Relaxed structures from a DFT study of the aqueous oxidation of the Si-Sn bond of SiH2(OH)-SnH3 (a cluster model of SiGeSn) by H2O2; 3 further explicit waters, multistep oxidation

They can include metastable forms and fragments. Learned potentials proposed many of the starting structures.

The reactants' complex (14 H, 6 O, 1 Si and 1 Sn atoms, singlet), relaxed in B3LYP-D4 in a continuum of water:
22
pbc="F F F"
O -0.495 0.879 -1.621
Si 0.183 2.192 -0.859
Sn 0.187 1.911 1.711
O 2.416 -1.36 0.645
O 1.388 -2.225 0.131
O -2.465 -0.309 -0.336
O -1.031 -1.783 1.445
O 1.104 -1.22 -2.296
H 0.502 -0.452 -2.134
H -0.546 3.438 -1.218
H 1.57 2.302 -1.374
H 0.874 3.277 2.495
H 1.12 0.546 2.198
H -1.389 1.674 2.348
H 1.908 -0.661 1.109
H -1.278 0.433 -1.178
H -2.974 -0.926 -0.883
H -1.984 -0.876 0.323
H -0.832 -1.219 2.208
H -0.158 -1.939 1.014
H 0.63 -1.794 -2.916
H 1.27 -1.89 -0.811

The products' complex (14 H, 6 O, 1 Si and 1 Sn atoms, singlet), relaxed in B3LYP-D4 in a continuum of water:
22
pbc="F F F"
O -1.371 -1.461 0.047
Si 0.159 -2.088 0.009
Sn 2.532 0.056 1.082
O 1.28 -0.925 -0.216
O 0.308 1.109 -1.88
O -2.184 -0.115 -2.243
O -1.679 0.565 1.753
O -0.353 2.512 0.38
H -1.532 -0.736 0.719
H 0.436 -2.801 1.283
H 0.162 -3.026 -1.135
H 3.846 -1.016 1.246
H 2.868 1.481 0.219
H 1.594 0.253 2.489
H -1.983 -0.681 -1.461
H 0.725 0.368 -1.386
H -2.263 -0.732 -2.986
H -0.567 0.745 -2.147
H -1.174 1.296 1.308
H -1.199 0.391 2.577
H -0.091 2.058 -0.463
H 0.486 2.746 0.806

An intermediate (14 H, 6 O, 1 Si and 1 Sn atoms, singlet), relaxed in B3LYP-D4 in a continuum of water:
22
pbc="F F F"
O 0.65 0.007 1.907
Si -0.457 -1.15 2.271
Sn -0.758 2.881 0.522
O -0.18 -2.657 0.191
O -1.157 -1.848 0.894
O 2.48 -0.015 -0.176
O 0.849 -1.152 -1.752
O -0.812 0.542 -2.673
H 0.282 0.884 1.588
H -1.661 -0.587 2.907
H 0.249 -2.194 3.03
H -2.43 3.482 0.753
H -0.096 4.535 0.343
H -1.003 2.733 -1.263
H -0.889 1.346 -2.106
H -0.68 -3.479 0.028
H 3.274 -0.55 -0.021
H 1.965 -0.05 0.663
H 0.161 -0.459 -2.1
H 0.376 -1.776 -1.133
H 1.55 -0.667 -1.158
H -1.711 0.176 -2.713
